Relaxed structures from a DFT study of these cases:
- bis(ethylcyclopentadienyl)ruthenium adsorbed on a full inhibitor layer of trimethoxy(propyl)silane (bound by Si(nPr)(OMe)3 → SiC6H15O3* + ½ H2; 1.9 per nm²) on bare Ru(0001)
- the reaction Ru(EtCp)2 → C14H17Ru* + H* (by C-H scission; Ru(EtCp)2 = bis(ethylcyclopentadienyl)ruthenium) at a full inhibitor layer of trimethoxy(propyl)silane (bound by Si(nPr)(OMe)3 → SiC6H15O3* + ½ H2; 1.9 per nm²) on bare Ru(0001)
- the reaction [C6H15O3Si]* + Ru(EtCp)2 → EtCp* + [C6H15O3Si]Ru(EtCp)* (Ru(EtCp)2 = bis(ethylcyclopentadienyl)ruthenium) at a full inhibitor layer of trimethoxy(propyl)silane (bound by Si(nPr)(OMe)3 → SiC6H15O3* + ½ H2; 1.9 per nm²) on bare Ru(0001)
- bis(ethylcyclopentadienyl)ruthenium adsorbed on a full inhibitor layer of trimethoxy(propyl)silane (bound by Si(nPr)(OMe)3 → SiC6H15O3* + ½ H2; 1.9 per nm²), less one molecule per cell, on bare Ru(0001)
- the reaction Ru(EtCp)2 → C14H17Ru* + H* (by C-H scission; Ru(EtCp)2 = bis(ethylcyclopentadienyl)ruthenium) at a full inhibitor layer of trimethoxy(propyl)silane (bound by Si(nPr)(OMe)3 → SiC6H15O3* + ½ H2; 1.9 per nm²), less one molecule per cell, on bare Ru(0001)

They can include metastable forms and reference structures, such as a clean host or a free molecule. Learned potentials proposed many of the starting structures, and made any amorphous part.

A slab (C32H63O9Ru101Si3), relaxed in r2SCAN+rVV10 with the first 50 atoms held:
208
Lattice="13.485 0 0 -6.7425 11.6784 0 0 0 30" pbc="T T F"
Ru 0 1.557 6
Ru 2.697 1.557 6
Ru 5.394 1.557 6
Ru 8.091 1.557 6
Ru 10.788 1.557 6
Ru -1.349 3.893 6
Ru 1.348 3.893 6
Ru 4.045 3.893 6
Ru 6.742 3.893 6
Ru 9.439 3.893 6
Ru -2.697 6.229 6
Ru 0 6.229 6
Ru 2.697 6.229 6
Ru 5.394 6.229 6
Ru 8.091 6.229 6
Ru -4.046 8.564 6
Ru -1.349 8.564 6
Ru 1.348 8.564 6
Ru 4.045 8.564 6
Ru 6.742 8.564 6
Ru -5.394 10.9 6
Ru -2.697 10.9 6
Ru 0 10.9 6
Ru 2.697 10.9 6
Ru 5.394 10.9 6
Ru 1.348 0.779 8.126
Ru 4.045 0.779 8.126
Ru 6.742 0.779 8.126
Ru 9.439 0.779 8.126
Ru 12.136 0.779 8.126
Ru 0 3.114 8.126
Ru 2.697 3.114 8.126
Ru 5.394 3.114 8.126
Ru 8.091 3.114 8.126
Ru 10.788 3.114 8.126
Ru -1.349 5.45 8.126
Ru 1.348 5.45 8.126
Ru 4.045 5.45 8.126
Ru 6.742 5.45 8.126
Ru 9.439 5.45 8.126
Ru -2.697 7.786 8.126
Ru 0 7.786 8.126
Ru 2.697 7.786 8.126
Ru 5.394 7.786 8.126
Ru 8.091 7.786 8.126
Ru -4.046 10.121 8.126
Ru -1.349 10.121 8.126
Ru 1.348 10.121 8.126
Ru 4.045 10.121 8.126
Ru 6.742 10.121 8.126
Ru 5.402 1.544 10.239
Ru -0.001 1.551 10.244
Ru 2.693 1.553 10.241
Ru 8.087 1.557 10.249
Ru 4.044 3.89 10.241
Ru 9.426 3.886 10.24
Ru 2.691 6.236 10.238
Ru 5.395 6.231 10.241
Ru 4.041 8.566 10.246
Ru 5.392 10.905 10.246
Ru 10.788 1.556 10.26
Ru -1.346 3.899 10.269
Ru 1.345 3.896 10.252
Ru 6.748 3.879 10.25
Ru -2.686 6.231 10.265
Ru -0.002 6.218 10.267
Ru 8.094 6.248 10.251
Ru -4.053 8.561 10.264
Ru -1.355 8.565 10.256
Ru 1.344 8.558 10.259
Ru 6.753 8.568 10.26
Ru -5.388 10.893 10.257
Ru -2.695 10.902 10.252
Ru 0.007 10.908 10.254
Ru 2.695 10.902 10.269
Ru 1.37 0.788 12.272
Ru 4.009 0.805 12.277
Ru 6.711 0.775 12.35
Ru 9.465 0.782 12.344
Ru 12.128 0.78 12.264
Ru 0.018 3.078 12.33
Ru 2.725 3.085 12.263
Ru 5.376 3.109 12.301
Ru 10.786 3.107 12.287
Ru 4.049 5.445 12.277
Ru 6.721 5.437 12.27
Ru 9.429 5.433 12.301
Ru 1.395 5.458 12.329
Ru -2.699 7.787 12.289
Ru -0.02 7.793 12.287
Ru 2.718 7.787 12.272
Ru 5.354 7.795 12.293
Ru -4.015 10.119 12.345
Ru -1.341 10.107 12.275
Ru 1.357 10.078 12.34
Ru 4.055 10.12 12.272
Ru 6.714 10.152 12.324
Ru 8.145 3.161 12.351
Ru -1.329 5.468 12.402
Ru 8.04 7.76 12.391
H 5.345 4.639 13.364
C 9.024 3.989 14.191
H 9.289 5.106 14.201
H 5.505 7.639 14.432
C 6.365 0.52 14.491
H 9.991 3.521 14.461
H -0.921 11.241 14.545
O 0.086 3.065 14.583
O 1.553 5.378 14.589
C -1.255 5.568 14.613
H -0.591 7.639 14.602
C 7.689 7.627 14.571
O -4.107 10.019 14.606
O 1.386 10.076 14.605
O 6.77 10.313 14.578
O 9.326 0.809 14.669
H 0.25 1.036 14.737
H 4.469 1.495 14.725
H 6.212 6.057 14.659
H 2.995 8.789 14.729
H 4.903 11.107 14.684
H 5.807 2.593 14.767
H 3.333 6.361 14.765
H -2.137 5.011 14.947
H 8.47 6.962 14.946
H -2.3 7.429 14.863
H -2.11 9.658 14.9
H 11.16 1.648 14.991
C 6.313 7.096 14.989
C 5.492 1.605 15.125
H 7.081 4.213 15.067
C -1.319 7.003 15.144
Si 7.978 9.308 15.143
Si 1.228 11.656 15.133
H 1.715 1.918 15.201
Si 0.183 4.627 15.165
C 0.62 1.923 15.257
H 3.372 4.682 15.333
C 2.769 5.595 15.306
C 2.097 9.051 15.302
C 5.551 10.483 15.306
C 8.062 3.836 15.379
H 1.454 8.171 15.367
C -2.946 10.124 15.428
H 5.054 9.528 15.476
C 10.297 1.331 15.584
H 7.905 2.771 15.572
H -2.736 11.179 15.598
H 9.885 2.179 16.13
H 10.011 5.981 16.175
H 10.592 0.565 16.299
H 0.285 1.914 16.297
H 2.544 5.941 16.318
H 2.381 9.39 16.301
H 5.754 10.976 16.26
H -3.105 9.612 16.38
C 5.949 7.148 16.475
C -1.082 7.196 16.647
C 5.411 1.643 16.652
C 8.386 4.538 16.675
H 5.014 6.609 16.657
H -5.058 11.547 16.727
O 0.382 4.481 16.789
H 5.834 8.167 16.848
O 7.997 9.497 16.781
O 1.436 11.58 16.776
C 9.29 5.621 16.89
H -0.031 7.035 16.902
H 4.784 2.479 16.98
H 2.2 3.455 17.007
H -1.347 8.211 16.958
H -0.134 10.209 16.988
H 4.979 0.725 17.058
H 6.4 1.764 17.101
H 6.73 6.682 17.07
H -1.664 6.488 17.241
H 11.929 2.631 17.257
C -5.296 10.742 17.431
C 1.39 3.898 17.594
C 0.582 10.785 17.586
C 7.612 4.407 17.876
H 6.809 3.702 18.025
H -6.2 11.015 17.983
H -4.471 10.656 18.144
C 11.454 2.828 18.206
H 0.946 3.119 18.22
H 1.818 4.662 18.249
C 9.064 6.171 18.188
H 1.185 10.081 18.166
H 0.026 11.421 18.275
H 9.923 1.198 18.392
Ru 9.702 4.116 18.435
H -3.907 7.018 18.616
C 10.399 2.073 18.808
C 8.016 5.418 18.801
H -0.962 4.666 18.886
C -1.711 3.914 19.074
H 7.404 1.971 19.692
H 7.593 5.593 19.778
H 8.302 0.484 19.99
C 10.058 2.692 20.053
C 10.915 3.829 20.209
C 7.925 1.394 20.459
C 9.062 2.209 21.06
H -2.578 4.504 21.052
H 7.206 1.1 21.225
H 8.663 3.073 21.599
H 9.587 1.599 21.807

A slab (C18H45O9Ru100Si3), relaxed in r2SCAN+rVV10 with the first 50 atoms held:
175
Lattice="13.485 0 0 -6.7425 11.6784 0 0 0 27.5" pbc="T T F"
Ru 0 1.557 6
Ru 2.697 1.557 6
Ru 5.394 1.557 6
Ru 8.091 1.557 6
Ru 10.788 1.557 6
Ru -1.349 3.893 6
Ru 1.348 3.893 6
Ru 4.045 3.893 6
Ru 6.742 3.893 6
Ru 9.439 3.893 6
Ru -2.697 6.229 6
Ru 0 6.229 6
Ru 2.697 6.229 6
Ru 5.394 6.229 6
Ru 8.091 6.229 6
Ru -4.046 8.564 6
Ru -1.349 8.564 6
Ru 1.348 8.564 6
Ru 4.045 8.564 6
Ru 6.742 8.564 6
Ru -5.394 10.9 6
Ru -2.697 10.9 6
Ru 0 10.9 6
Ru 2.697 10.9 6
Ru 5.394 10.9 6
Ru 1.348 0.779 8.126
Ru 4.045 0.779 8.126
Ru 6.742 0.779 8.126
Ru 9.439 0.779 8.126
Ru 12.136 0.779 8.126
Ru 0 3.114 8.126
Ru 2.697 3.114 8.126
Ru 5.394 3.114 8.126
Ru 8.091 3.114 8.126
Ru 10.788 3.114 8.126
Ru -1.349 5.45 8.126
Ru 1.348 5.45 8.126
Ru 4.045 5.45 8.126
Ru 6.742 5.45 8.126
Ru 9.439 5.45 8.126
Ru -2.697 7.786 8.126
Ru 0 7.786 8.126
Ru 2.697 7.786 8.126
Ru 5.394 7.786 8.126
Ru 8.091 7.786 8.126
Ru -4.046 10.121 8.126
Ru -1.349 10.121 8.126
Ru 1.348 10.121 8.126
Ru 4.045 10.121 8.126
Ru 6.742 10.121 8.126
Ru 2.692 1.556 10.248
Ru -2.692 6.225 10.243
Ru 5.388 6.229 10.241
Ru -1.348 8.568 10.246
Ru 4.04 8.565 10.246
Ru 6.745 8.565 10.25
Ru -2.694 10.902 10.249
Ru -0.001 1.551 10.25
Ru 5.399 1.552 10.25
Ru 8.089 1.555 10.252
Ru 10.791 1.556 10.257
Ru -1.344 3.896 10.253
Ru 1.348 3.897 10.261
Ru 4.042 3.895 10.253
Ru 6.742 3.892 10.254
Ru 9.441 3.896 10.252
Ru -0.001 6.226 10.257
Ru 2.697 6.228 10.259
Ru 8.09 6.239 10.253
Ru -4.056 8.565 10.265
Ru 1.345 8.562 10.257
Ru -5.394 10.897 10.263
Ru 0.003 10.904 10.252
Ru 2.69 10.902 10.267
Ru 5.391 10.906 10.252
Ru 1.364 0.791 12.285
Ru 4.012 0.8 12.282
Ru 12.136 0.772 12.272
Ru 0.004 3.081 12.333
Ru 2.719 3.087 12.285
Ru 5.363 3.124 12.308
Ru 8.118 3.146 12.276
Ru 10.777 3.115 12.28
Ru 6.739 5.431 12.305
Ru 9.428 5.418 12.282
Ru 1.374 5.465 12.34
Ru 4.059 5.459 12.291
Ru -2.676 7.794 12.284
Ru -0.005 7.805 12.281
Ru 2.726 7.792 12.286
Ru 5.345 7.779 12.275
Ru -4.023 10.13 12.342
Ru -1.35 10.108 12.273
Ru 1.341 10.095 12.343
Ru 4.051 10.11 12.277
Ru 6.708 10.13 12.344
Ru 6.717 0.808 12.354
Ru 9.467 0.806 12.35
Ru -1.374 5.47 12.368
Ru 8.064 7.74 12.355
H 5.477 2.873 14.394
H 6.82 5.611 14.407
C 6.515 0.955 14.517
C 8.062 7.421 14.516
H -2.427 7.567 14.477
O -0.043 3.121 14.587
O 1.314 5.47 14.616
C -1.529 5.581 14.551
O -4.121 9.991 14.575
O 6.74 10.046 14.631
O 1.301 10.211 14.629
H 5.653 0.318 14.738
O 9.439 0.808 14.656
H 9.045 6.98 14.736
H -0.075 1.091 14.812
H -2.425 4.997 14.811
H 3.201 6.219 14.845
H 2.554 8.588 14.775
H 11.077 1.996 14.94
H -0.741 7.565 14.915
H 4.843 9.245 14.883
C 6.238 2.36 15.043
H 7.128 2.999 14.98
H -2.115 10.115 14.974
Si 8.001 0.123 15.131
Si -0.069 4.694 15.149
C 6.982 6.501 15.075
C -1.673 7.005 15.083
H 6.003 7 15.093
Si 8.051 9.126 15.12
H 4.995 10.989 15.167
C 0.322 1.963 15.341
H 9.534 2.794 15.291
H 3.032 4.52 15.318
C 2.545 5.501 15.345
C 5.481 10.022 15.318
H -3.06 11.599 15.279
H 1.413 1.866 15.382
C 10.091 1.857 15.389
C 1.875 9.16 15.416
C -3.059 10.509 15.369
H 1.077 8.502 15.767
H -0.105 2.021 16.344
H 2.426 9.573 16.265
H 10.175 1.569 16.438
H 8.226 5.303 16.373
H 2.357 5.816 16.375
C 7.33 5.928 16.446
H 5.635 9.83 16.382
H -3.179 10.206 16.41
H 4.77 1.76 16.521
C 5.646 2.412 16.451
C -2.1 7.106 16.547
H 5.328 3.426 16.707
H -3.075 6.635 16.698
O 8.19 0.078 16.775
O 0.025 4.606 16.786
H 6.521 5.309 16.841
O 8.059 9.26 16.766
H -5.62 11.347 16.777
H -2.181 8.148 16.868
H 6.373 2.087 17.198
H 1.776 3.526 17.197
H -1.382 6.598 17.193
H 7.537 6.73 17.158
H -0.54 11.235 17.164
C -5.551 10.492 17.46
C 0.456 11.201 17.621
C 0.932 4.01 17.695
H 0.694 10.158 17.855
H 7.036 10.476 18.084
H -4.685 10.636 18.111
H 0.408 3.261 18.294
H 1.324 4.777 18.368
H 7.168 0.091 18.552

A slab (C32H63O9Ru101Si3), relaxed in r2SCAN+rVV10 with the first 50 atoms held:
208
Lattice="13.485 0 0 -6.7425 11.6784 0 0 0 30" pbc="T T F"
Ru 0 1.557 6
Ru 2.697 1.557 6
Ru 5.394 1.557 6
Ru 8.091 1.557 6
Ru 10.788 1.557 6
Ru -1.349 3.893 6
Ru 1.348 3.893 6
Ru 4.045 3.893 6
Ru 6.742 3.893 6
Ru 9.439 3.893 6
Ru -2.697 6.229 6
Ru 0 6.229 6
Ru 2.697 6.229 6
Ru 5.394 6.229 6
Ru 8.091 6.229 6
Ru -4.046 8.564 6
Ru -1.349 8.564 6
Ru 1.348 8.564 6
Ru 4.045 8.564 6
Ru 6.742 8.564 6
Ru -5.394 10.9 6
Ru -2.697 10.9 6
Ru 0 10.9 6
Ru 2.697 10.9 6
Ru 5.394 10.9 6
Ru 1.348 0.779 8.126
Ru 4.045 0.779 8.126
Ru 6.742 0.779 8.126
Ru 9.439 0.779 8.126
Ru 12.136 0.779 8.126
Ru 0 3.114 8.126
Ru 2.697 3.114 8.126
Ru 5.394 3.114 8.126
Ru 8.091 3.114 8.126
Ru 10.788 3.114 8.126
Ru -1.349 5.45 8.126
Ru 1.348 5.45 8.126
Ru 4.045 5.45 8.126
Ru 6.742 5.45 8.126
Ru 9.439 5.45 8.126
Ru -2.697 7.786 8.126
Ru 0 7.786 8.126
Ru 2.697 7.786 8.126
Ru 5.394 7.786 8.126
Ru 8.091 7.786 8.126
Ru -4.046 10.121 8.126
Ru -1.349 10.121 8.126
Ru 1.348 10.121 8.126
Ru 4.045 10.121 8.126
Ru 6.742 10.121 8.126
Ru 0.003 1.549 10.238
Ru 8.087 1.551 10.243
Ru 1.347 3.899 10.227
Ru 4.058 3.887 10.244
Ru 2.694 6.227 10.241
Ru 5.39 6.233 10.245
Ru -1.354 8.564 10.236
Ru 4.043 8.561 10.241
Ru 2.697 1.556 10.254
Ru 5.406 1.55 10.256
Ru 10.788 1.556 10.26
Ru -1.365 3.906 10.252
Ru 6.743 3.89 10.259
Ru 9.447 3.896 10.269
Ru -2.688 6.221 10.252
Ru -0.004 6.218 10.256
Ru 8.092 6.237 10.255
Ru -4.057 8.564 10.263
Ru 1.347 8.564 10.258
Ru 6.748 8.563 10.265
Ru -5.396 10.899 10.28
Ru -2.699 10.903 10.255
Ru 0.005 10.901 10.252
Ru 2.687 10.898 10.259
Ru 5.396 10.898 10.257
Ru 4.064 0.783 12.285
Ru 9.468 0.762 12.283
Ru 12.102 0.752 12.276
Ru -0.006 3.099 12.284
Ru 5.395 3.125 12.29
Ru 8.097 3.119 12.292
Ru 10.796 3.104 12.334
Ru 2.717 3.155 12.317
Ru 6.724 5.423 12.289
Ru 9.421 5.447 12.283
Ru 1.343 5.492 12.278
Ru 4.049 5.461 12.28
Ru -2.685 7.79 12.271
Ru -0.018 7.782 12.277
Ru 2.714 7.758 12.289
Ru 5.343 7.783 12.287
Ru -4.025 10.107 12.341
Ru -1.36 10.104 12.268
Ru 1.35 10.094 12.346
Ru 4.034 10.12 12.279
Ru 6.695 10.126 12.345
Ru 1.397 0.802 12.363
Ru 6.758 0.778 12.382
Ru -1.366 5.482 12.429
Ru 8.065 7.734 12.384
C 1.213 2.561 14.059
H 0.121 2.93 14.128
H 8.53 2.761 14.324
C 2.243 3.5 14.479
H 2.067 4.574 14.507
H 6.494 5.785 14.515
H 5.502 0.518 14.596
C 6.559 0.826 14.553
H 5.898 2.858 14.602
C -1.787 5.852 14.604
H -2.827 6.233 14.574
H 5.698 7.343 14.565
C 7.863 7.476 14.584
O 1.192 9.91 14.626
O -4.13 9.971 14.57
O 6.707 10.096 14.635
C 1.516 1.294 14.696
O 11.038 3.016 14.697
H -0.893 7.816 14.665
H 1.867 7.972 14.68
H 4.744 10.629 14.811
H 0.799 0.501 14.86
H 10.32 1.098 14.902
H 12.117 1.264 14.881
H 8.729 6.873 14.89
H -2.188 9.372 14.93
C 6.56 6.791 14.991
Si 8.008 9.191 15.139
C 11.171 1.705 15.219
C 6.593 2.222 15.184
C 7.933 2.92 15.249
H -2.539 11.093 15.173
H 0.117 6.585 15.339
C -0.922 6.916 15.303
C 1.926 8.877 15.296
C -2.919 10.086 15.313
H 7.823 3.997 15.389
H 2.975 9.165 15.388
C 3.025 2.863 15.499
Si -1.879 4.316 15.535
C 5.55 10.266 15.458
Si 0.66 11.212 15.513
C 2.624 1.541 15.582
H 4.844 3.92 15.902
H 5.249 9.317 15.909
H 8.567 2.51 16.04
H 1.045 5.047 16.133
H 6.175 2.194 16.202
H 5.766 10.995 16.247
H 3.014 0.808 16.277
O -0.528 3.707 16.349
H 1.485 8.682 16.278
O 8.666 0.147 16.373
H 11.164 1.7 16.356
C 3.902 3.673 16.4
H -3.103 9.911 16.374
H 3.409 4.646 16.536
C 6.285 6.597 16.485
H 9.233 5.654 16.6
H 5.317 6.112 16.631
H -2.46 7.625 16.65
O -0.295 10.441 16.635
C -1.413 7.315 16.695
O 7.981 9.525 16.763
C 0.564 4.456 16.906
O 10.684 4.232 16.97
H 7.044 5.969 16.955
H 6.266 7.552 17.015
H -0.837 8.153 17.094
H 3.465 10.757 17.237
H 4.989 0.06 17.334
H 1.278 3.733 17.292
C 9.571 5 17.406
H -1.358 6.484 17.406
H 8.79 7.758 17.511
C 2.507 11.216 17.504
H 4.63 2.079 17.691
H 8.761 4.327 17.687
H 0.208 5.101 17.712
C -0.905 11.147 17.694
H 1.398 1.569 17.831
C 4.171 3.065 17.77
C -4.969 8.769 17.825
H 1.863 10.442 17.935
H 0.656 0.006 18.007
Ru 11.84 2.741 18.024
H 6.538 0.147 18.197
H -4.078 9.26 18.23
H 9.432 0.307 18.256
H 3.247 2.944 18.342
H 9.869 5.606 18.265
H 4.845 3.699 18.351
H -1.275 10.424 18.427
C 0.944 0.9 18.568
H 7.774 8.69 18.625
H 4.896 11.674 18.84
H 2.875 0.113 19.148
C -0.278 1.547 19.134
C 11.897 0.978 19.209
C 1.987 0.534 19.625
C -0.367 2.867 19.705
C 10.997 1.928 19.792
H 0.448 3.572 19.79
H 9.946 1.785 19.992
C -1.721 3.105 20.102
H 2.302 1.414 20.191
H -5.144 11.478 20.333
H -2.101 4.009 20.555

A slab (C32H63O9Ru101Si3), relaxed in r2SCAN+rVV10 with the first 50 atoms held:
208
Lattice="13.485 0 0 -6.7425 11.6784 0 0 0 30" pbc="T T F"
Ru 0 1.557 6
Ru 2.697 1.557 6
Ru 5.394 1.557 6
Ru 8.091 1.557 6
Ru 10.788 1.557 6
Ru -1.349 3.893 6
Ru 1.348 3.893 6
Ru 4.045 3.893 6
Ru 6.742 3.893 6
Ru 9.439 3.893 6
Ru -2.697 6.229 6
Ru 0 6.229 6
Ru 2.697 6.229 6
Ru 5.394 6.229 6
Ru 8.091 6.229 6
Ru -4.046 8.564 6
Ru -1.349 8.564 6
Ru 1.348 8.564 6
Ru 4.045 8.564 6
Ru 6.742 8.564 6
Ru -5.394 10.9 6
Ru -2.697 10.9 6
Ru 0 10.9 6
Ru 2.697 10.9 6
Ru 5.394 10.9 6
Ru 1.348 0.779 8.126
Ru 4.045 0.779 8.126
Ru 6.742 0.779 8.126
Ru 9.439 0.779 8.126
Ru 12.136 0.779 8.126
Ru 0 3.114 8.126
Ru 2.697 3.114 8.126
Ru 5.394 3.114 8.126
Ru 8.091 3.114 8.126
Ru 10.788 3.114 8.126
Ru -1.349 5.45 8.126
Ru 1.348 5.45 8.126
Ru 4.045 5.45 8.126
Ru 6.742 5.45 8.126
Ru 9.439 5.45 8.126
Ru -2.697 7.786 8.126
Ru 0 7.786 8.126
Ru 2.697 7.786 8.126
Ru 5.394 7.786 8.126
Ru 8.091 7.786 8.126
Ru -4.046 10.121 8.126
Ru -1.349 10.121 8.126
Ru 1.348 10.121 8.126
Ru 4.045 10.121 8.126
Ru 6.742 10.121 8.126
Ru 2.701 1.549 10.214
Ru -0.001 1.564 10.221
Ru 8.091 1.554 10.235
Ru 1.352 3.901 10.234
Ru 4.049 3.888 10.249
Ru 2.691 6.228 10.248
Ru 5.386 6.232 10.24
Ru -1.352 8.566 10.242
Ru 4.042 8.567 10.246
Ru 5.411 1.551 10.254
Ru 10.786 1.563 10.267
Ru -1.35 3.901 10.276
Ru 6.746 3.888 10.258
Ru 9.441 3.898 10.265
Ru -2.691 6.225 10.25
Ru -0.007 6.22 10.26
Ru 8.092 6.239 10.251
Ru -4.053 8.563 10.26
Ru 1.348 8.567 10.261
Ru 6.743 8.562 10.261
Ru -5.398 10.889 10.257
Ru -2.694 10.899 10.256
Ru 0.009 10.908 10.261
Ru 2.688 10.9 10.263
Ru 5.388 10.901 10.257
Ru 1.343 0.796 12.275
Ru 4.05 0.782 12.274
Ru 9.459 0.773 12.291
Ru 12.108 0.769 12.271
Ru 5.422 3.126 12.281
Ru 8.087 3.129 12.29
Ru 10.77 3.124 12.341
Ru 6.737 5.41 12.281
Ru 9.406 5.438 12.284
Ru 1.349 5.481 12.287
Ru 4.049 5.457 12.279
Ru -2.69 7.793 12.278
Ru -0.016 7.781 12.282
Ru 2.707 7.762 12.29
Ru 5.345 7.785 12.289
Ru -4.021 10.104 12.339
Ru -1.358 10.098 12.27
Ru 4.034 10.136 12.284
Ru 6.695 10.136 12.33
Ru 6.774 0.791 12.398
Ru 0.024 3.135 12.359
Ru 2.741 3.13 12.362
Ru -1.379 5.495 12.428
Ru 8.052 7.749 12.36
Ru 1.355 10.093 12.353
H 5.534 0.003 14.398
C 1.349 1.252 14.367
C 2.607 1.989 14.384
C 0.281 2.257 14.382
C 0.893 3.561 14.388
H 5.606 7.504 14.378
C 2.363 3.409 14.48
H 6.347 5.904 14.506
C 7.77 7.546 14.523
C 6.443 0.62 14.557
H 5.302 2.44 14.62
H -2.594 6.409 14.625
O -4.108 10.002 14.631
O 6.724 10.148 14.616
H 3.528 1.523 14.719
O 10.815 3.172 14.716
H 0.411 4.461 14.741
C -1.63 5.854 14.653
H 1.964 7.947 14.692
O 1.251 9.872 14.653
H 9.293 1.804 14.779
H -0.699 2.046 14.784
H 4.218 4.449 14.771
H 8.607 6.91 14.811
H -0.544 7.708 14.764
H -2.113 9.528 14.836
H 1.259 0.308 14.885
C 6.421 6.94 14.9
H 4.787 10.735 14.86
H 7.611 3.21 14.981
Si 8 9.217 15.131
H 10.89 1.162 15.196
H 2.802 5.368 15.211
H 3.118 9.178 15.243
C 5.959 1.872 15.304
C 10.219 2.012 15.315
C 3.241 4.363 15.266
H 0.387 6.346 15.318
C 2.069 8.872 15.272
C -0.62 6.778 15.354
C -2.913 9.999 15.417
C 5.694 10.64 15.466
Si -2.127 4.415 15.635
H -2.642 11.031 15.642
Si 0.664 11.128 15.566
H 8.48 5.146 15.673
C 6.993 2.852 15.814
H 5.97 11.624 15.861
H 5.314 1.579 16.15
H 6.489 3.725 16.24
H 1.738 8.697 16.3
H -3.062 9.45 16.348
H 5.524 9.95 16.297
O 8.636 0.133 16.416
H 10.003 2.186 16.374
H 4.934 6.577 16.421
C 5.975 6.904 16.367
H 7.647 2.418 16.574
C 3.486 3.957 16.726
C 8.88 5.304 16.676
O -0.233 10.325 16.713
H 0.682 2.875 16.785
H 3.81 2.917 16.787
O 10.139 4.649 16.807
C -0.978 7.145 16.797
H -1.994 7.545 16.848
H 6.054 7.884 16.84
O 8.025 9.323 16.783
O -1.194 3.755 16.909
H 0.679 4.65 16.889
H 9 6.37 16.876
H -4.95 11.355 16.909
H 6.572 6.213 16.964
H 3.473 10.644 17.076
C 0.201 3.738 17.241
H 4.272 4.574 17.167
H -0.308 7.911 17.191
H 2.602 4.065 17.352
H 8.209 4.86 17.408
H -0.941 6.279 17.469
C -5.26 10.508 17.534
C 2.631 11.223 17.465
H -1.733 11.357 17.709
C -0.728 10.953 17.877
H -6.186 10.783 18.049
H 9.77 0.347 18.091
H 2.015 10.559 18.082
H 6.659 0.098 18.209
H 0.269 3.686 18.326
H -4.484 10.331 18.284
Ru 10.903 3.79 18.554
H -0.786 10.21 18.678
H 11.784 0.584 19.079
H 9.218 1.738 19.655
H -0.313 1.412 19.754
C 9.9 2.529 19.93
C 12.13 1.145 19.953
C 11.327 2.397 20.092
H 8.541 4.303 20.113
C 9.537 3.89 20.175
C -1.659 3.689 20.458
C 10.729 4.614 20.499
H -0.622 3.928 20.649
H -2.693 5.668 20.726
H 5.906 11.033 21.074
C 12.049 0.259 21.198
H 4.275 11.637 21.39
H 12.41 0.791 22.079
